Relaxed structures from a DFT study of these cases:
- a 2-atom Al cluster on α-cristobalite SiO2(101) with 4.9 single silanols per nm²
- a single Al adatom on α-cristobalite SiO2(101) with 4.9 single silanols per nm²
- a 3-atom Al cluster on α-cristobalite SiO2(101) with 4.9 single silanols per nm²
- a 4-atom Al cluster on α-cristobalite SiO2(101) with 4.9 single silanols per nm²
- a 5-atom Al cluster on α-cristobalite SiO2(101) with 4.9 single silanols per nm²
- a 6-atom Al cluster on α-cristobalite SiO2(101) with 4.9 single silanols per nm²

They can include metastable forms and reference structures, such as a clean host or a free molecule. Learned potentials proposed many of the starting structures, and made any amorphous part.

A slab (Al5H16O64Si32, net moment 1 μB), relaxed in PBEsol with the first 40 atoms held:
117
Lattice="12.8567 0 0 -2.0524 12.6918 0 0 0 26.8" pbc="T T F"
H 7.08 2.814 2
H 3.353 5.987 2
H -0.375 9.16 2
H 8.755 12.333 2
H 1.73 0.184 2.474
H 10.859 3.357 2.474
H 7.132 6.53 2.474
H 3.405 9.703 2.474
O 5.86 1.102 3.332
O 2.133 4.275 3.332
O 11.262 7.448 3.332
O 7.535 10.621 3.332
Si 6.589 2.542 3.355
Si 2.862 5.715 3.355
Si -0.866 8.888 3.355
Si 8.264 12.061 3.355
Si 2.254 0.294 3.843
O 9.267 0.518 3.774
Si 11.383 3.467 3.843
O 5.539 3.691 3.774
Si 7.656 6.64 3.843
O 1.812 6.864 3.774
Si 3.929 9.813 3.843
O 10.941 10.037 3.774
O 0 2.816 3.898
O 9.129 5.989 3.898
O 5.402 9.162 3.898
O 1.675 12.335 3.898
Si 5.232 0.017 4.345
O 2.383 1.84 4.29
Si 1.505 3.19 4.345
O 11.512 5.013 4.29
Si 10.634 6.363 4.345
O 7.785 8.186 4.29
Si 6.907 9.536 4.345
O 4.058 11.359 4.29
O 7.806 2.578 4.414
O 4.078 5.75 4.414
O 0.351 8.923 4.414
O 9.48 12.096 4.414
Si 9.111 1.72 4.864
O 10.414 2.68 4.878
Si 5.381 4.888 4.861
O 6.681 5.855 4.882
Si 1.658 8.068 4.86
O 2.962 9.026 4.881
Si 10.776 11.232 4.87
O -0.77 12.187 4.881
O 5.273 0.631 5.845
O 1.481 3.818 5.846
O 10.677 7.016 5.825
O 6.894 10.196 5.825
O 8.932 1.162 6.374
O 5.197 4.292 6.362
O 1.53 7.499 6.378
O 10.536 10.642 6.364
O 9.194 5.348 7.224
Si 4.596 0.439 7.302
Si 0.876 3.6 7.339
Si 9.998 6.758 7.266
O 5.475 8.593 7.346
Si 6.26 10.028 7.298
O 1.669 11.762 7.299
O 0.132 2.158 7.387
O 3.621 1.702 7.585
O 8.955 7.964 7.579
O -0.147 4.809 7.706
O 5.246 11.225 7.657
Si 9.429 1.388 7.91
Si 5.695 4.506 7.895
Si 1.958 7.776 7.921
Si 11.049 10.817 7.903
O -0.333 10.166 8.062
O 10.881 0.724 8.155
O 7.17 3.908 8.158
O 5.822 6.102 8.203
O 9.589 2.96 8.281
O 3.426 7.154 8.293
O 2.092 9.346 8.281
O -1.667 12.376 8.297
O 2.087 3.687 8.417
Si 8.719 4.316 8.396
O 11.14 6.779 8.414
Si 4.998 7.463 8.384
O 7.464 10.038 8.378
Si 1.168 10.684 8.408
O 5.727 0.437 8.465
Si 12.428 1.08 8.481
Si 8.715 9.077 8.735
Si 3.376 2.773 8.784
Si -0.364 5.969 8.83
Si 5.045 12.336 8.85
O 8.344 0.678 8.871
O 4.657 3.778 8.9
O 0.891 7.012 8.867
O 10.035 10.003 8.898
O 8.924 5.044 9.851
O 1.331 11.411 9.857
O 12.581 1.642 9.993
O 5.377 8.01 9.95
H 6.373 8.139 10.105
O 8.165 8.291 10.088
O 3.017 2.018 10.183
H 3.358 1.111 10.302
H 0.628 1.835 10.306
H 9.805 4.932 10.26
O -0.613 5.349 10.308
H 8.557 7.411 10.263
O 5 11.684 10.326
H 1.394 10.809 10.65
H 4.224 11.178 10.647
H -0.026 5.704 11.025
Al 4.199 8.139 11.482
Al 1.128 8.284 11.698
Al 2.394 6.154 12.497
Al 2.853 9.833 12.758
Al 4.13 7.455 13.859

A slab (Al5H16O64Si32, net moment 1 μB), relaxed in rev-vdW-DF2 with the first 40 atoms held:
117
Lattice="12.8567 0 0 -2.0524 12.6918 0 0 0 26.8" pbc="T T F"
H 7.08 2.814 2
H 3.353 5.987 2
H -0.375 9.16 2
H 8.755 12.333 2
H 1.73 0.184 2.474
H 10.859 3.357 2.474
H 7.132 6.53 2.474
H 3.405 9.703 2.474
O 5.86 1.102 3.332
O 2.133 4.275 3.332
O 11.262 7.448 3.332
O 7.535 10.621 3.332
Si 6.589 2.542 3.355
Si 2.862 5.715 3.355
Si -0.866 8.888 3.355
Si 8.264 12.061 3.355
Si 2.254 0.294 3.843
O 9.267 0.518 3.774
Si 11.383 3.467 3.843
O 5.539 3.691 3.774
Si 7.656 6.64 3.843
O 1.812 6.864 3.774
Si 3.929 9.813 3.843
O 10.941 10.037 3.774
O 0 2.816 3.898
O 9.129 5.989 3.898
O 5.402 9.162 3.898
O 1.675 12.335 3.898
Si 5.232 0.017 4.345
O 2.383 1.84 4.29
Si 1.505 3.19 4.345
O 11.512 5.013 4.29
Si 10.634 6.363 4.345
O 7.785 8.186 4.29
Si 6.907 9.536 4.345
O 4.058 11.359 4.29
O 7.806 2.578 4.414
O 4.078 5.75 4.414
O 0.351 8.923 4.414
O 9.48 12.096 4.414
Si 9.108 1.716 4.868
O 10.415 2.678 4.889
Si 5.38 4.885 4.867
O 6.683 5.854 4.892
Si 1.656 8.064 4.867
O 2.964 9.024 4.892
Si 10.776 11.231 4.874
O -0.767 12.188 4.891
O 5.266 0.648 5.844
O 1.497 3.832 5.842
O 10.669 7.023 5.827
O 6.902 10.205 5.826
O 8.909 1.13 6.367
O 5.186 4.279 6.364
O 1.504 7.472 6.377
O 10.541 10.631 6.369
O 9.211 5.337 7.242
Si 4.603 0.441 7.309
Si 0.878 3.601 7.329
Si 9.998 6.762 7.277
O 5.491 8.568 7.327
Si 6.263 10.016 7.298
O 1.718 11.732 7.31
O 0.154 2.145 7.366
O 3.598 1.68 7.618
O 8.947 7.962 7.604
O -0.17 4.797 7.683
O 5.229 11.201 7.664
Si 9.452 1.344 7.893
Si 5.719 4.479 7.892
Si 1.969 7.722 7.916
Si 11.082 10.804 7.901
O -0.302 10.134 8.047
O 10.909 0.664 8.084
O 7.192 3.851 8.12
O 5.873 6.078 8.205
O 3.445 7.08 8.235
O 9.629 2.92 8.252
O 2.126 9.293 8.286
O -1.609 12.367 8.292
Si 12.444 1.055 8.45
O 2.083 3.698 8.422
Si 8.74 4.269 8.387
O 11.152 6.795 8.419
Si 5.012 7.425 8.357
O 7.461 10.033 8.392
Si 1.206 10.639 8.402
O 5.75 0.465 8.463
Si 3.372 2.781 8.801
Si -0.37 5.946 8.828
Si 8.729 9.09 8.759
O 8.384 0.633 8.881
O 4.672 3.767 8.905
O 0.914 6.959 8.882
O 10.056 10.014 8.904
Si 5.051 12.329 8.851
O 8.923 4.955 9.866
O 5.328 7.996 9.935
O 1.369 11.351 9.865
O 12.526 1.631 9.967
H 6.303 8.136 10.129
O 8.212 8.341 10.143
O 3.005 2.059 10.22
H 0.549 1.841 10.33
H 9.786 4.813 10.3
O -0.64 5.279 10.288
O 4.972 11.67 10.33
H 3.396 1.186 10.401
H 8.648 7.503 10.389
H 4.162 11.218 10.634
H 1.354 10.759 10.658
H -0.063 5.586 11.031
Al 4.152 8.055 11.499
Al 1.045 8.199 11.869
Al 2.382 6 12.416
Al 2.85 9.721 12.877
Al 4.174 7.22 13.831

A slab (Al6H16O64Si32), relaxed in r2SCAN+rVV10 with the first 40 atoms held:
118
Lattice="12.8567 0 0 -2.0524 12.6918 0 0 0 26.8" pbc="T T F"
H 7.08 2.814 2
H 3.353 5.987 2
H -0.375 9.16 2
H 8.755 12.333 2
H 1.73 0.184 2.474
H 10.859 3.357 2.474
H 7.132 6.53 2.474
H 3.405 9.703 2.474
O 5.86 1.102 3.332
O 2.133 4.275 3.332
O 11.262 7.448 3.332
O 7.535 10.621 3.332
Si 6.589 2.542 3.355
Si 2.862 5.715 3.355
Si -0.866 8.888 3.355
Si 8.264 12.061 3.355
Si 2.254 0.294 3.843
O 9.267 0.518 3.774
Si 11.383 3.467 3.843
O 5.539 3.691 3.774
Si 7.656 6.64 3.843
O 1.812 6.864 3.774
Si 3.929 9.813 3.843
O 10.941 10.037 3.774
O 0 2.816 3.898
O 9.129 5.989 3.898
O 5.402 9.162 3.898
O 1.675 12.335 3.898
Si 5.232 0.017 4.345
O 2.383 1.84 4.29
Si 1.505 3.19 4.345
O 11.512 5.013 4.29
Si 10.634 6.363 4.345
O 7.785 8.186 4.29
Si 6.907 9.536 4.345
O 4.058 11.359 4.29
O 7.806 2.578 4.414
O 4.078 5.75 4.414
O 0.351 8.923 4.414
O 9.48 12.096 4.414
Si 9.107 1.717 4.844
Si 5.384 4.89 4.848
O 10.403 2.681 4.864
O 6.676 5.859 4.863
Si 1.652 8.065 4.854
O 2.955 9.02 4.864
Si 10.777 11.236 4.854
O -0.775 12.189 4.864
O 5.235 0.659 5.824
O 1.505 3.844 5.821
O 10.628 7.038 5.808
O 6.883 10.204 5.813
O 8.932 1.106 6.327
O 5.279 4.269 6.337
O 10.566 10.647 6.344
O 1.493 7.483 6.355
Si 4.606 0.48 7.3
O 0.113 2.211 7.314
Si 0.884 3.632 7.297
O 9.215 5.443 7.327
Si 10.004 6.861 7.275
Si 6.282 10.059 7.296
O 5.51 8.635 7.389
O 1.8 11.744 7.36
O 3.585 1.692 7.608
O -0.135 4.846 7.638
O 8.987 8.058 7.631
O 5.264 11.254 7.653
Si 9.477 1.356 7.83
Si 5.745 4.532 7.865
Si 1.984 7.724 7.882
Si -1.736 10.866 7.854
O -0.275 10.209 8.006
O 10.928 0.712 8.063
O 9.634 2.948 8.088
O 5.872 6.126 8.108
O 3.46 7.093 8.128
O 7.221 3.948 8.21
O 2.127 9.289 8.218
O -1.586 12.435 8.185
Si 8.783 4.276 8.341
O 11.201 6.876 8.348
Si 5.003 7.452 8.343
O 7.507 10.122 8.338
O 5.808 0.563 8.38
Si 12.467 1.098 8.387
O 2.079 3.68 8.38
Si 1.235 10.631 8.397
O 8.41 0.695 8.839
Si 3.394 2.813 8.771
O 4.677 3.807 8.816
Si -0.355 6 8.756
O 0.94 6.958 8.848
Si 8.767 9.208 8.76
Si 5.072 12.407 8.782
O 10.095 10.118 8.868
O -0.269 1.66 9.895
O 9.199 4.795 9.893
O 5.271 7.919 9.934
O 1.248 11.166 9.917
H 10.166 4.966 10.02
H 6.206 8.153 10.134
O 3.142 2.08 10.184
O -0.812 5.353 10.177
O 8.246 8.558 10.158
O 4.845 11.673 10.21
H 0.605 1.717 10.299
H 2.077 11.431 10.325
H 8.762 7.973 10.721
H -0.151 5.241 10.891
H 3.653 2.393 10.958
H 5.054 12.172 11.004
Al 4.516 6.991 11.557
Al 8.383 4.528 11.697
Al 6.299 3.103 11.84
Al 2.265 5.813 11.965
Al 4.379 4.422 12.673
Al 6.512 5.909 12.656

A slab (Al6H16O64Si32), relaxed in r2SCAN+rVV10 with the first 40 atoms held:
118
Lattice="12.8567 0 0 -2.0524 12.6918 0 0 0 26.8" pbc="T T F"
H 7.08 2.814 2
H 3.353 5.987 2
H -0.375 9.16 2
H 8.755 12.333 2
H 1.73 0.184 2.474
H 10.859 3.357 2.474
H 7.132 6.53 2.474
H 3.405 9.703 2.474
O 5.86 1.102 3.332
O 2.133 4.275 3.332
O 11.262 7.448 3.332
O 7.535 10.621 3.332
Si 6.589 2.542 3.355
Si 2.862 5.715 3.355
Si -0.866 8.888 3.355
Si 8.264 12.061 3.355
Si 2.254 0.294 3.843
O 9.267 0.518 3.774
Si 11.383 3.467 3.843
O 5.539 3.691 3.774
Si 7.656 6.64 3.843
O 1.812 6.864 3.774
Si 3.929 9.813 3.843
O 10.941 10.037 3.774
O 0 2.816 3.898
O 9.129 5.989 3.898
O 5.402 9.162 3.898
O 1.675 12.335 3.898
Si 5.232 0.017 4.345
O 2.383 1.84 4.29
Si 1.505 3.19 4.345
O 11.512 5.013 4.29
Si 10.634 6.363 4.345
O 7.785 8.186 4.29
Si 6.907 9.536 4.345
O 4.058 11.359 4.29
O 7.806 2.578 4.414
O 4.078 5.75 4.414
O 0.351 8.923 4.414
O 9.48 12.096 4.414
Si 9.103 1.721 4.843
O 10.41 2.67 4.869
Si 5.379 4.894 4.858
O 6.682 5.848 4.864
Si 1.649 8.066 4.86
O 2.955 9.019 4.866
Si 10.775 11.237 4.852
O -0.771 12.185 4.869
O 1.554 3.818 5.83
O 10.671 6.994 5.827
O 6.953 10.181 5.821
O 5.261 0.604 5.854
O 8.859 1.141 6.33
O 10.522 10.669 6.342
O 5.202 4.349 6.369
O 1.445 7.527 6.371
O 0.171 2.084 7.213
O 9.275 5.261 7.228
O 5.522 8.432 7.167
Si 6.293 9.851 7.245
Si 4.618 0.344 7.311
Si 0.925 3.519 7.286
Si 10.026 6.696 7.271
O 1.78 11.621 7.304
O -0.124 4.698 7.635
O 8.977 7.875 7.62
O 5.228 11.018 7.61
O 3.627 1.556 7.673
Si 9.427 1.306 7.833
O 10.893 0.662 7.942
Si 5.691 4.528 7.907
Si 1.92 7.686 7.915
Si 11.026 10.817 7.871
O -0.362 10.164 8.01
O 7.17 3.918 8.115
O 3.414 7.103 8.097
Si 12.413 1.076 8.325
O 9.529 2.848 8.288
O 5.788 6.087 8.344
O -1.691 12.362 8.327
O 5.798 0.314 8.437
O 2.086 3.538 8.408
Si 8.724 4.248 8.377
O 11.191 6.714 8.391
Si 4.956 7.466 8.351
O 1.998 9.233 8.392
O 7.431 9.872 8.387
Si 1.141 10.605 8.395
Si 5.098 12.189 8.703
O 8.413 0.475 8.795
Si 3.413 2.698 8.813
O 4.66 3.728 8.847
Si -0.359 5.833 8.769
O 0.914 6.832 8.846
Si 8.743 8.998 8.765
O 10.013 9.999 8.834
O 12.547 1.89 9.718
O 8.948 4.94 9.835
O 5.141 8.288 9.76
O 1.23 11.4 9.814
H 4.869 10.412 10.077
H 9.833 4.852 10.217
O -0.717 5.131 10.19
H 5.999 8.188 10.198
O 8.372 8.277 10.172
O 5.01 11.376 10.182
H 3.206 1.054 10.3
O 3.249 2.017 10.267
H 8.745 7.405 10.348
H -0.343 4.258 10.362
H 0.629 11.168 10.535
H 12.356 1.411 10.551
Al 10.639 11.446 11.889
Al 5.655 11.834 11.993
Al 9.013 1.301 12.183
Al 8.178 11.379 12.28
Al 11.369 0.989 12.927
Al 1.09 0.64 13.089

A slab (Al6H16O64Si32), relaxed in r2SCAN+rVV10 with the first 40 atoms held:
118
Lattice="12.8567 0 0 -2.0524 12.6918 0 0 0 26.8" pbc="T T F"
H 7.08 2.814 2
H 3.353 5.987 2
H -0.375 9.16 2
H 8.755 12.333 2
H 1.73 0.184 2.474
H 10.859 3.357 2.474
H 7.132 6.53 2.474
H 3.405 9.703 2.474
O 5.86 1.102 3.332
O 2.133 4.275 3.332
O 11.262 7.448 3.332
O 7.535 10.621 3.332
Si 6.589 2.542 3.355
Si 2.862 5.715 3.355
Si -0.866 8.888 3.355
Si 8.264 12.061 3.355
Si 2.254 0.294 3.843
O 9.267 0.518 3.774
Si 11.383 3.467 3.843
O 5.539 3.691 3.774
Si 7.656 6.64 3.843
O 1.812 6.864 3.774
Si 3.929 9.813 3.843
O 10.941 10.037 3.774
O 0 2.816 3.898
O 9.129 5.989 3.898
O 5.402 9.162 3.898
O 1.675 12.335 3.898
Si 5.232 0.017 4.345
O 2.383 1.84 4.29
Si 1.505 3.19 4.345
O 11.512 5.013 4.29
Si 10.634 6.363 4.345
O 7.785 8.186 4.29
Si 6.907 9.536 4.345
O 4.058 11.359 4.29
O 7.806 2.578 4.414
O 4.078 5.75 4.414
O 0.351 8.923 4.414
O 9.48 12.096 4.414
Si 5.379 4.894 4.848
Si 1.653 8.07 4.846
Si 9.101 1.715 4.85
O 10.407 2.671 4.868
O 6.683 5.846 4.867
O 2.957 9.021 4.865
Si 10.78 11.238 4.854
O -0.775 12.196 4.865
O 5.265 0.673 5.821
O 1.498 3.824 5.831
O 10.651 6.971 5.847
O 6.951 10.159 5.829
O 8.872 1.112 6.33
O 5.181 4.31 6.341
O 1.465 7.505 6.344
O 10.602 10.656 6.349
O 1.894 11.571 7.183
Si 4.673 0.319 7.275
O 0.124 2.106 7.27
Si 0.904 3.518 7.297
O 9.323 5.26 7.321
Si 10.048 6.706 7.323
O 5.662 8.407 7.298
Si 6.369 9.861 7.302
O 3.582 1.433 7.715
O -0.108 4.696 7.741
O 9.025 7.883 7.718
O 5.296 11.012 7.664
Si 9.43 1.243 7.842
Si 2.055 7.668 7.843
O 10.902 0.589 7.947
Si 5.74 4.447 7.853
Si -1.706 10.82 7.865
O 7.21 3.797 7.992
O 3.516 7.011 7.957
O -0.218 10.215 8.012
Si 12.407 1.029 8.338
O 9.575 2.795 8.268
O 2.134 3.517 8.343
O 5.85 5.981 8.33
O 2.171 9.211 8.302
Si 1.316 10.579 8.334
O -1.608 12.377 8.296
O 5.849 0.359 8.377
Si 8.736 4.172 8.363
O 11.248 6.719 8.418
Si 5.034 7.379 8.384
O 7.558 9.936 8.389
Si 3.436 2.671 8.73
O 8.43 0.452 8.837
O 4.745 3.588 8.796
Si -0.257 5.931 8.764
O 1.025 6.878 8.8
Si 8.855 9.065 8.829
O 10.163 10.011 8.844
Si 5.089 12.164 8.783
O 12.523 1.778 9.771
O 8.925 4.838 9.835
O 5.193 8.115 9.823
O 1.456 11.338 9.774
O 4.731 11.505 10.221
H 3.185 1.054 10.327
O 3.18 2.025 10.259
O -0.347 5.381 10.337
O 8.679 8.492 10.325
H 2.28 11.189 10.255
H 5.121 10.651 10.437
H 12.372 1.31 10.595
H 8.431 4.487 10.58
H 4.804 7.654 10.602
H 7.833 8.097 10.556
H 11.641 5.112 10.668
Al 2.597 3.288 11.72
Al 1.162 5.349 11.675
Al 3.897 5.47 11.846
Al 2.499 7.335 12.792
Al 0.857 5.974 14.131
Al 2.299 3.869 14.192

A slab (Al6H16O64Si32), relaxed in r2SCAN+rVV10 with the first 40 atoms held:
118
Lattice="12.8567 0 0 -2.0524 12.6918 0 0 0 26.8" pbc="T T F"
H 7.08 2.814 2
H 3.353 5.987 2
H -0.375 9.16 2
H 8.755 12.333 2
H 1.73 0.184 2.474
H 10.859 3.357 2.474
H 7.132 6.53 2.474
H 3.405 9.703 2.474
O 5.86 1.102 3.332
O 2.133 4.275 3.332
O 11.262 7.448 3.332
O 7.535 10.621 3.332
Si 6.589 2.542 3.355
Si 2.862 5.715 3.355
Si -0.866 8.888 3.355
Si 8.264 12.061 3.355
Si 2.254 0.294 3.843
O 9.267 0.518 3.774
Si 11.383 3.467 3.843
O 5.539 3.691 3.774
Si 7.656 6.64 3.843
O 1.812 6.864 3.774
Si 3.929 9.813 3.843
O 10.941 10.037 3.774
O 0 2.816 3.898
O 9.129 5.989 3.898
O 5.402 9.162 3.898
O 1.675 12.335 3.898
Si 5.232 0.017 4.345
O 2.383 1.84 4.29
Si 1.505 3.19 4.345
O 11.512 5.013 4.29
Si 10.634 6.363 4.345
O 7.785 8.186 4.29
Si 6.907 9.536 4.345
O 4.058 11.359 4.29
O 7.806 2.578 4.414
O 4.078 5.75 4.414
O 0.351 8.923 4.414
O 9.48 12.096 4.414
Si 9.107 1.719 4.856
O 10.405 2.681 4.86
Si 5.372 4.889 4.853
O 6.679 5.84 4.865
Si 1.653 8.069 4.853
O 2.955 9.021 4.861
Si 10.779 11.24 4.853
O -0.773 12.192 4.86
O 5.29 0.665 5.814
O 1.525 3.852 5.812
O 10.629 6.971 5.842
O 6.91 10.159 5.833
O 5.13 4.306 6.342
O 8.949 1.154 6.361
O 1.473 7.528 6.366
O 10.583 10.682 6.354
Si 4.607 0.386 7.236
O 0.05 2.177 7.198
Si 0.835 3.582 7.235
O 1.777 11.66 7.187
O 9.145 5.376 7.328
Si 9.966 6.769 7.297
O 5.519 8.476 7.296
Si 6.264 9.915 7.289
O 3.552 1.577 7.534
O -0.176 4.794 7.585
O 8.995 8.008 7.635
O 5.234 11.113 7.632
Si 9.412 1.357 7.903
Si 5.626 4.466 7.875
Si 1.956 7.734 7.9
Si 11.073 10.912 7.882
O 7.094 3.826 8.046
O 3.415 7.108 8.143
O -0.311 10.288 8.095
O 10.888 0.781 8.187
O 9.484 2.925 8.301
O 5.747 6.017 8.289
O 2.056 9.289 8.324
O -1.653 12.472 8.261
O 5.742 0.425 8.381
Si 12.444 1.174 8.411
O 2.015 3.604 8.35
Si 8.608 4.276 8.389
O 11.149 6.77 8.408
Si 4.971 7.43 8.418
O 7.433 9.974 8.406
Si 1.227 10.671 8.356
Si 3.304 2.699 8.658
Si -0.363 5.942 8.7
O 8.348 0.558 8.824
O 4.595 3.64 8.832
O 0.887 6.938 8.822
Si 8.765 9.14 8.777
O 10.038 10.131 8.845
Si 5.018 12.264 8.756
O -0.046 1.913 9.781
O 8.764 4.985 9.84
O 1.423 11.465 9.772
O 5.192 8.073 9.888
O 2.842 1.83 10.016
H 3.197 0.923 10.091
H -0.571 4.176 10.108
O -0.553 5.151 10.149
O 8.42 8.463 10.21
O 4.651 11.609 10.194
H 6.076 7.999 10.269
H 2.243 11.296 10.254
H 5.188 10.889 10.535
H 8.694 4.455 10.637
H 9.034 7.831 10.594
Al 1.127 1.964 11.099
H 1.332 0.397 11.747
Al -0.246 5.615 12.125
Al 2.276 5.259 12.437
Al 2.975 2.963 13.12
Al 0.39 3.363 13.121
Al 1.36 0.877 13.531

A slab (Al6H16O64Si32), relaxed in r2SCAN+rVV10 with the first 40 atoms held:
118
Lattice="12.8567 0 0 -2.0524 12.6918 0 0 0 26.8" pbc="T T F"
H 7.08 2.814 2
H 3.353 5.987 2
H -0.375 9.16 2
H 8.755 12.333 2
H 1.73 0.184 2.474
H 10.859 3.357 2.474
H 7.132 6.53 2.474
H 3.405 9.703 2.474
O 5.86 1.102 3.332
O 2.133 4.275 3.332
O 11.262 7.448 3.332
O 7.535 10.621 3.332
Si 6.589 2.542 3.355
Si 2.862 5.715 3.355
Si -0.866 8.888 3.355
Si 8.264 12.061 3.355
Si 2.254 0.294 3.843
O 9.267 0.518 3.774
Si 11.383 3.467 3.843
O 5.539 3.691 3.774
Si 7.656 6.64 3.843
O 1.812 6.864 3.774
Si 3.929 9.813 3.843
O 10.941 10.037 3.774
O 0 2.816 3.898
O 9.129 5.989 3.898
O 5.402 9.162 3.898
O 1.675 12.335 3.898
Si 5.232 0.017 4.345
O 2.383 1.84 4.29
Si 1.505 3.19 4.345
O 11.512 5.013 4.29
Si 10.634 6.363 4.345
O 7.785 8.186 4.29
Si 6.907 9.536 4.345
O 4.058 11.359 4.29
O 7.806 2.578 4.414
O 4.078 5.75 4.414
O 0.351 8.923 4.414
O 9.48 12.096 4.414
Si 5.376 4.894 4.847
Si 1.649 8.069 4.847
Si 9.099 1.718 4.856
O 10.409 2.667 4.866
O 6.683 5.842 4.866
O 2.956 9.016 4.865
Si 10.78 11.241 4.857
O -0.772 12.194 4.863
O 5.288 0.66 5.819
O 1.545 3.797 5.843
O 10.665 6.965 5.845
O 6.949 10.143 5.839
O 5.138 4.318 6.334
O 1.419 7.514 6.346
O 8.861 1.155 6.35
O 10.6 10.709 6.371
Si 4.648 0.307 7.246
O 0.088 2.084 7.22
O 1.866 11.556 7.162
Si 0.905 3.477 7.282
O 9.292 5.249 7.284
Si 10.04 6.682 7.307
O 5.598 8.414 7.285
Si 6.347 9.848 7.307
O 3.552 1.444 7.607
O -0.119 4.665 7.672
O 9.024 7.871 7.684
O 5.294 11.025 7.655
Si 5.682 4.457 7.849
Si 9.367 1.294 7.882
Si 1.987 7.662 7.853
Si 11.096 10.868 7.907
O 10.843 0.647 8.004
O 7.152 3.813 7.963
O 3.45 7.011 7.951
O -0.268 10.284 8.082
Si 12.352 1.083 8.348
O 9.499 2.838 8.345
O 5.779 5.989 8.335
O 2.084 9.202 8.333
Si 1.284 10.602 8.345
O 5.792 0.342 8.38
O 2.064 3.434 8.413
Si 8.662 4.225 8.375
O 11.233 6.678 8.412
Si 4.969 7.391 8.375
O 7.52 9.878 8.414
O -1.686 12.418 8.389
Si 3.412 2.609 8.711
Si -0.287 5.858 8.737
O 8.365 0.475 8.849
O 4.675 3.592 8.783
O 0.974 6.838 8.813
Si 8.837 9.02 8.824
O 10.094 10.037 8.847
Si 5.047 12.163 8.781
O 12.471 1.946 9.735
O 8.773 4.993 9.797
O 5.083 8.144 9.803
O 1.489 11.402 9.76
H 3.277 0.834 10.096
O 3.302 1.808 10.173
H -0.578 4.142 10.163
O -0.421 5.104 10.23
H 2.357 11.3 10.178
O 4.671 11.467 10.199
O 8.707 8.372 10.29
H 8.467 7.443 10.364
H 5.055 10.602 10.385
H 12.486 1.499 10.585
H 8.282 4.611 10.557
H 4.741 7.654 10.582
Al 6.327 3.513 11.857
Al 2.427 6.77 11.929
Al 3.956 2.546 11.976
Al 0.222 5.553 12.089
Al 4.397 5.326 12.214
Al 2.155 4.065 12.8

A slab (Al6H16O64Si32), relaxed in r2SCAN+rVV10 with the first 40 atoms held:
118
Lattice="12.8567 0 0 -2.0524 12.6918 0 0 0 26.8" pbc="T T F"
H 7.08 2.814 2
H 3.353 5.987 2
H -0.375 9.16 2
H 8.755 12.333 2
H 1.73 0.184 2.474
H 10.859 3.357 2.474
H 7.132 6.53 2.474
H 3.405 9.703 2.474
O 5.86 1.102 3.332
O 2.133 4.275 3.332
O 11.262 7.448 3.332
O 7.535 10.621 3.332
Si 6.589 2.542 3.355
Si 2.862 5.715 3.355
Si -0.866 8.888 3.355
Si 8.264 12.061 3.355
Si 2.254 0.294 3.843
O 9.267 0.518 3.774
Si 11.383 3.467 3.843
O 5.539 3.691 3.774
Si 7.656 6.64 3.843
O 1.812 6.864 3.774
Si 3.929 9.813 3.843
O 10.941 10.037 3.774
O 0 2.816 3.898
O 9.129 5.989 3.898
O 5.402 9.162 3.898
O 1.675 12.335 3.898
Si 5.232 0.017 4.345
O 2.383 1.84 4.29
Si 1.505 3.19 4.345
O 11.512 5.013 4.29
Si 10.634 6.363 4.345
O 7.785 8.186 4.29
Si 6.907 9.536 4.345
O 4.058 11.359 4.29
O 7.806 2.578 4.414
O 4.078 5.75 4.414
O 0.351 8.923 4.414
O 9.48 12.096 4.414
Si 10.78 11.243 4.847
Si 9.105 1.719 4.852
O 10.407 2.678 4.865
Si 5.371 4.888 4.852
O 6.68 5.842 4.868
Si 1.653 8.067 4.851
O 2.957 9.018 4.866
O -0.771 12.191 4.866
O 5.293 0.657 5.821
O 1.563 3.846 5.815
O 10.635 6.972 5.848
O 6.914 10.137 5.85
O 8.928 1.134 6.345
O 5.125 4.291 6.33
O 1.46 7.496 6.349
O 10.563 10.691 6.349
O 0.179 2.066 7.146
Si 0.93 3.496 7.247
O 1.897 11.582 7.196
Si 4.676 0.336 7.275
O 9.201 5.297 7.284
Si 10.026 6.683 7.314
O 5.607 8.415 7.341
Si 6.313 9.87 7.327
O 3.6 1.488 7.63
O -0.154 4.636 7.628
O 9.045 7.894 7.749
O 5.281 11.038 7.728
Si -1.695 10.868 7.843
Si 9.447 1.309 7.869
O 7.137 3.752 7.948
Si 5.665 4.412 7.85
Si 1.989 7.644 7.873
O -0.238 10.204 7.935
O 10.938 0.713 8.045
O 3.46 7.008 8.045
Si 12.476 1.09 8.32
O 9.545 2.87 8.289
Si 8.636 4.204 8.341
O 5.812 5.96 8.287
O 2.086 9.185 8.34
Si 1.285 10.592 8.328
O -1.579 12.413 8.298
O 5.84 0.376 8.39
O 2.08 3.512 8.375
O 11.222 6.643 8.405
Si 4.997 7.35 8.401
O 7.526 9.908 8.411
Si -0.298 5.812 8.717
O 8.446 0.502 8.831
Si 3.38 2.623 8.765
O 4.66 3.612 8.832
O 0.973 6.779 8.791
Si 8.876 9.127 8.766
O 10.151 10.083 8.835
Si 5.1 12.223 8.836
O -0.208 1.882 9.743
O 1.432 11.42 9.714
O 8.733 4.929 9.79
O 5.229 8.005 9.87
H -0.508 4.046 10.13
H 0.649 1.776 10.181
O 3.015 1.923 10.183
O -0.47 5.021 10.184
H 3.348 1.027 10.324
O 8.731 8.551 10.342
O 4.973 11.664 10.338
H 8.609 4.408 10.592
H 4.606 7.834 10.586
H 7.865 8.166 10.555
H 1.44 10.899 10.555
H 4.18 11.195 10.626
Al 10.045 8.238 11.825
Al -0.382 8.659 11.79
Al -0.64 5.91 11.965
Al 2.076 9.315 12.354
Al 9.765 5.877 12.74
Al 1.474 6.926 12.776
